Relaxed crystal structures

CuFeF6 (R32), relaxed in r2SCAN+U:
{"group": "R32", "cell": {"a": 4.987, "c": 26.435}, "sites": [["Cu", "6c", 0, 0, 0.1266], ["Fe", "6c", 0, 0, 0.3766], ["F", "9d", 0.3827, 0, 0], ["F", "9e", 0.3814, 0, 0.5], ["F", "18f", 0.6181, 0.0053, 0.2485]]}

KFePdF6 (I4/mmm), relaxed in r2SCAN+U:
{"group": "I4/mmm", "cell": {"a": 5.773, "c": 16.383}, "sites": [["K", "4d", 0, 0.5, 0.25], ["Fe", "4e", 0, 0, 0.1187], ["Pd", "4e", 0, 0, 0.3762], ["F", "2a", 0, 0, 0], ["F", "2b", 0, 0, 0.5], ["F", "4e", 0, 0, 0.2421], ["F", "16m", 0.2347, 0.2347, 0.1314]]}
